Relaxed structures from a DFT study of these cases:
- an inhibitor layer of trimethoxy(phenyl)silane (bound by SiPh(OMe)3 → SiC8H11O2* + CH3O*) on bare TiN(100)
- a full inhibitor layer of trimethoxy(phenyl)silane (bound by SiPh(OMe)3 → SiC8H11O2* + CH3O*) on bare TiN(100)

They can include metastable forms and reference structures, such as a clean host or a free molecule. Learned potentials proposed many of the starting structures, and made any amorphous part.

A slab (C9H14N80O3SiTi80), relaxed in r2SCAN+rVV10 with the first 80 atoms held:
187
Lattice="13.3585 0 0 0 13.3585 0 0 0 27.5" pbc="T T F"
N 0 0 6
N 6.679 0 6
Ti 4.676 0.668 6
Ti 11.355 0.668 6
N 2.672 1.336 6
N 9.351 1.336 6
Ti 0.668 2.004 6
Ti 7.347 2.004 6
N 5.343 2.672 6
N 12.023 2.672 6
Ti 3.34 3.34 6
Ti 10.019 3.34 6
N 1.336 4.008 6
N 8.015 4.008 6
Ti 6.011 4.676 6
Ti 12.691 4.676 6
N 4.008 5.343 6
N 10.687 5.343 6
Ti 2.004 6.011 6
Ti 8.683 6.011 6
N 0 6.679 6
N 6.679 6.679 6
Ti 4.676 7.347 6
Ti 11.355 7.347 6
N 2.672 8.015 6
N 9.351 8.015 6
Ti 0.668 8.683 6
Ti 7.347 8.683 6
N 5.343 9.351 6
N 12.023 9.351 6
Ti 3.34 10.019 6
Ti 10.019 10.019 6
N 1.336 10.687 6
N 8.015 10.687 6
Ti 6.011 11.355 6
Ti 12.691 11.355 6
N 4.008 12.023 6
N 10.687 12.023 6
Ti 2.004 12.691 6
Ti 8.683 12.691 6
Ti 0 0 8.112
Ti 6.679 0 8.112
N 4.676 0.668 8.112
N 11.355 0.668 8.112
Ti 2.672 1.336 8.112
Ti 9.351 1.336 8.112
N 0.668 2.004 8.112
N 7.347 2.004 8.112
Ti 5.343 2.672 8.112
Ti 12.023 2.672 8.112
N 3.34 3.34 8.112
N 10.019 3.34 8.112
Ti 1.336 4.008 8.112
Ti 8.015 4.008 8.112
N 6.011 4.676 8.112
N 12.691 4.676 8.112
Ti 4.008 5.343 8.112
Ti 10.687 5.343 8.112
N 2.004 6.011 8.112
N 8.683 6.011 8.112
Ti 0 6.679 8.112
Ti 6.679 6.679 8.112
N 4.676 7.347 8.112
N 11.355 7.347 8.112
Ti 2.672 8.015 8.112
Ti 9.351 8.015 8.112
N 0.668 8.683 8.112
N 7.347 8.683 8.112
Ti 5.343 9.351 8.112
Ti 12.023 9.351 8.112
N 3.34 10.019 8.112
N 10.019 10.019 8.112
Ti 1.336 10.687 8.112
Ti 8.015 10.687 8.112
N 6.011 11.355 8.112
N 12.691 11.355 8.112
Ti 4.008 12.023 8.112
Ti 10.687 12.023 8.112
N 2.004 12.691 8.112
N 8.683 12.691 8.112
N 6.679 0.004 10.241
N 13.355 0 10.238
Ti 4.674 0.668 10.215
N 2.68 1.337 10.235
N 9.351 1.339 10.246
Ti 0.671 1.999 10.213
Ti 7.362 2.027 10.226
N 5.342 2.673 10.239
N 12.015 2.671 10.242
Ti 3.339 3.344 10.22
Ti 9.991 3.336 10.23
N 1.34 4.012 10.235
Ti 6.034 4.67 10.214
Ti 12.692 4.667 10.231
N 4.013 5.342 10.241
N 10.685 5.344 10.238
Ti 2.003 6.015 10.218
Ti 8.671 5.983 10.211
N 6.678 6.679 10.237
N 13.357 6.679 10.237
Ti 4.672 7.346 10.221
Ti 11.352 7.35 10.21
N 2.672 8.014 10.237
N 9.348 8.007 10.239
Ti 0.671 8.681 10.211
Ti 7.346 8.678 10.217
N 5.345 9.348 10.236
N 12.025 9.349 10.235
Ti 3.346 10.015 10.214
Ti 10.022 10.031 10.232
N 1.336 10.686 10.239
N 8.014 10.687 10.237
Ti 6.012 11.349 10.212
Ti 12.678 11.365 10.236
N 4.009 12.022 10.238
N 10.687 12.025 10.239
Ti 1.999 12.694 10.231
Ti 8.699 12.701 10.24
Ti 11.355 0.668 10.269
N 8.011 4.01 10.27
Ti 2.687 1.357 12.236
Ti 5.355 2.671 12.23
Ti 12.087 2.776 12.236
Ti 1.356 4.008 12.231
Ti 3.997 5.345 12.227
Ti 10.672 5.359 12.225
Ti 0.002 6.668 12.23
Ti 6.677 6.682 12.227
Ti 2.671 8.016 12.23
Ti 9.353 8.033 12.225
Ti 12.045 9.323 12.224
Ti 5.342 9.352 12.23
Ti 1.342 10.668 12.226
Ti 7.99 10.678 12.227
Ti 3.998 12.023 12.229
Ti 0.121 13.342 12.242
Ti 6.655 13.329 12.225
Ti 9.226 1.405 12.281
N 0.68 2.011 12.341
N 10.03 3.358 12.343
N 5.992 4.689 12.347
N 8.683 6.03 12.35
Ti 10.648 11.879 12.277
N 4.678 0.666 12.389
N 7.319 2.004 12.379
N 3.347 3.346 12.39
N 12.697 4.692 12.399
N 2.012 6.016 12.392
N 4.673 7.347 12.386
N 11.355 7.344 12.386
N 0.673 8.676 12.39
N 7.338 8.678 12.387
N 3.341 10.011 12.388
N 10.011 9.989 12.41
N 12.703 11.343 12.387
N 6.005 11.351 12.391
N 2.025 12.682 12.393
N 8.668 12.688 12.374
Ti 7.999 4.049 12.549
N 11.365 0.671 12.556
Si 11.145 0.519 14.231
O 8.047 4.096 14.419
O 9.738 1.349 14.517
O 10.806 12.28 14.535
H 9.333 5.612 14.981
C 12.623 1.172 15.125
H 12.19 10.846 15.075
H 0.393 12.68 15.077
C 0.436 0.4 15.214
C 12.731 2.561 15.311
H 11.841 3.183 15.252
H 9.895 3.954 15.31
C 9.004 4.601 15.282
H 8.358 0.096 15.426
H 2.567 0.387 15.509
C 1.674 0.999 15.454
H 8.009 1.856 15.458
C 0.608 3.16 15.549
C 11.332 11.374 15.5
C 8.783 1.095 15.552
C 1.761 2.38 15.607
H 0.671 4.235 15.678
H 10.551 10.655 15.747
H 2.725 2.848 15.766
H 8.61 4.674 16.305
H 11.64 11.908 16.402
H 9.263 1.173 16.531
